Relaxed surfaces of KZnAs (P63/mmc)

Miller indices refer to the conventional cell with roughly a = 4.2 Å, c = 10.4 Å. A slab's termination, or an adsorbate's site, needn't be the most stable one. Unless it was free, the lattice is the bulk crystal's, which may come from another functional.

A (0001) slab (8 As, 8 K and 8 Zn atoms), relaxed in r2SCAN:
24
Lattice="4.21 0 0 0 7.2919 0 0 0 36.0589" pbc="T T F"
K 0 7.145 8.133
As 2.105 1.218 10.191
Zn 0 2.48 10.217
Zn 2.105 6.04 10.412
As 0 4.865 10.491
K 0 0.038 12.899
K 2.105 3.607 12.904
Zn 2.105 1.214 15.475
As 0 2.431 15.472
Zn 0 4.864 15.453
As 2.105 6.078 15.456
K 2.105 3.653 18.027
K 0 7.285 18.032
As 2.105 1.215 20.587
Zn 0 2.432 20.584
As 0 4.86 20.602
Zn 2.105 6.074 20.606
K 0 0.039 23.155
K 2.105 3.608 23.16
Zn 0 4.897 25.647
As 2.105 6.073 25.568
Zn 2.105 1.166 25.842
As 0 2.428 25.868
K 2.105 3.793 27.926

A (0001) slab (4 As, 4 K and 4 Zn atoms), relaxed in r2SCAN with the first 6 atoms held:
12
Lattice="4.21 0 0 -2.105 3.6459 0 0 0 33.4966" pbc="T T F"
K 0 0 12.905
Zn 2.105 1.215 15.467
As 0 2.431 15.467
K 0 0 18.029
As 2.105 1.215 20.592
Zn 0 2.431 20.592
K 0 0 7.744
As 2.105 1.215 10.234
Zn 0 2.431 10.29
K 0 0 23.245
As 0 2.431 25.665
Zn 2.105 1.215 26.028

A (0001) slab (4 As, 4 K and 4 Zn atoms), relaxed in r2SCAN with the first 6 atoms held:
12
Lattice="4.21 0 0 -2.105 3.6459 0 0 0 33.4966" pbc="T T F"
K 0 0 12.905
Zn 2.105 1.215 15.467
As 0 2.431 15.467
K 0 0 18.029
As 2.105 1.215 20.592
Zn 0 2.431 20.592
K 0 0 7.734
As 2.105 1.215 10.244
Zn 0 2.431 10.292
K 0 0 23.244
As 0 2.431 25.664
Zn 2.105 1.215 25.937

A (11-24) slab (14 As, 14 K and 14 Zn atoms), relaxed in r2SCAN:
42
Lattice="7.2919 0 0 0 13.2645 0 0 0 25.3191" pbc="T T F"
K 3.762 5.196 7.454
K 3.53 11.829 7.454
As 4.916 2.095 7.629
As 2.375 8.727 7.629
Zn 2.802 1.581 8.305
Zn 4.49 8.213 8.305
Zn 5.872 0.659 9.289
K 0.008 3.927 9.312
Zn 1.42 7.292 9.289
K 7.284 10.56 9.312
As 1.058 0.591 9.453
As 6.234 7.223 9.453
As 2.48 5.857 10.944
As 4.812 12.489 10.944
Zn 4.909 5.901 10.991
Zn 2.383 12.534 10.991
K 3.713 2.664 11.184
K 3.579 9.296 11.184
K 0 1.288 12.66
Zn 1.258 4.604 12.66
As 6.131 4.604 12.66
K 0 7.92 12.66
As 1.161 11.236 12.66
Zn 6.033 11.236 12.66
K 3.713 6.544 14.135
K 3.579 13.176 14.135
Zn 4.909 3.306 14.328
Zn 2.383 9.938 14.328
As 2.48 3.35 14.375
As 4.812 9.982 14.375
As 6.234 1.984 15.866
As 1.058 8.616 15.866
Zn 1.42 1.916 16.03
K 0.008 5.28 16.007
Zn 5.872 8.548 16.03
K 7.284 11.912 16.007
Zn 4.49 0.994 17.014
Zn 2.802 7.626 17.014
As 2.375 0.481 17.69
As 4.916 7.113 17.69
K 3.762 4.011 17.865
K 3.53 10.643 17.865

A (11-23) slab (24 As, 24 K and 24 Zn atoms), relaxed in r2SCAN:
72
Lattice="12.5787 0 0 -4.2271 13.9577 0 0 0 26.3128" pbc="T T F"
K 4.216 1.044 7.757
As -1.132 5.972 7.814
K 8.007 6.315 8.077
As -2.741 13.107 8.089
K 6.09 13.384 8.405
Zn 0.459 1.048 8.827
Zn -1.873 7.898 8.756
K 1.701 4.762 8.935
As 4.862 6.615 8.887
As 2.787 13.628 8.923
K -0.224 11.154 9.139
Zn 5.002 4.481 9.666
Zn 2.977 11.469 9.651
Zn 10.889 4.836 9.82
Zn 8.988 11.807 9.923
As 11.713 2.471 10.069
As 9.664 9.434 10.147
K 8.289 2.554 10.393
K 6.235 9.475 10.384
Zn 5.636 0.176 10.833
Zn 3.5 7.216 10.758
As 4.775 2.535 10.889
As 2.786 9.592 10.969
K 0.016 7.578 11.4
K 2.143 0.539 11.509
As 7.52 12.481 11.746
Zn 11.085 0.862 11.767
As 9.656 5.527 11.792
Zn 8.973 7.846 11.837
K 6.275 5.802 12.359
K 4.186 12.727 12.407
As 2.743 5.859 12.631
Zn 3.418 3.547 12.681
Zn 1.365 10.523 12.72
As 0.678 12.832 12.724
K -0.078 3.82 13.093
K -2.138 10.747 13.22
As 9.685 1.734 13.589
Zn 8.998 4.044 13.593
Zn 6.944 11.02 13.631
As 7.619 8.707 13.682
K 6.176 1.84 13.906
K 4.087 8.765 13.954
Zn 1.39 6.721 14.476
As 0.707 9.04 14.52
Zn -0.722 13.704 14.545
As 2.842 2.086 14.567
K 12.447 0.07 14.803
K 10.346 6.989 14.912
As 7.577 4.975 15.343
As 5.587 12.032 15.424
Zn 8.954 0.433 15.48
Zn 6.862 7.351 15.555
K 4.128 5.091 15.929
K 2.073 12.012 15.919
As 0.698 5.133 16.166
As -1.35 12.096 16.244
Zn 1.375 2.76 16.389
Zn -0.526 9.731 16.493
Zn 5.36 10.086 16.647
Zn 7.385 3.097 16.662
K 10.586 3.413 17.174
As 7.576 0.939 17.389
As 5.5 7.952 17.426
K 8.661 9.804 17.377
Zn -2.676 13.519 17.485
Zn -0.343 6.668 17.556
K 4.273 1.183 17.908
As 0.525 1.459 18.224
K 2.355 8.252 18.235
As -1.084 8.594 18.499
K 6.146 13.522 18.556

A (11-22) slab (12 As, 12 K and 12 Zn atoms), relaxed in r2SCAN:
36
Lattice="7.2919 0 0 0 11.0804 0 0 0 27.2427" pbc="T T F"
K 7.125 10.956 7.675
As 4.923 2.138 8.477
As 6.102 7.924 8.554
K 7.116 4.523 9.123
Zn 2.814 1.967 9.29
Zn 0.893 7.604 9.414
K 3.688 9.965 9.544
Zn 5.836 1.465 10.586
Zn 5.115 7.094 10.583
As 1.048 1.472 10.694
As 2.637 7.12 10.835
K 3.715 4.054 11.642
K 7.224 9.524 11.812
Zn 2.389 0.72 12.605
As 4.803 0.752 12.649
As 6.163 6.288 12.613
Zn 1.283 6.295 12.669
K 0.021 3.159 13.544
K 3.667 8.663 13.698
Zn 6.035 0.022 14.638
As 2.517 5.534 14.63
Zn 4.929 5.527 14.574
As 1.157 11.07 14.593
K 3.578 2.298 15.431
K 0.069 7.768 15.601
As 6.283 4.702 16.407
As 4.694 10.35 16.549
Zn 1.469 4.728 16.66
Zn 2.19 10.357 16.657
K 0.042 1.857 17.699
Zn 4.539 4.218 17.829
Zn 6.46 9.855 17.952
K 3.47 7.299 18.12
As 2.456 3.897 18.689
As 1.277 9.684 18.765
K 3.479 0.866 19.567
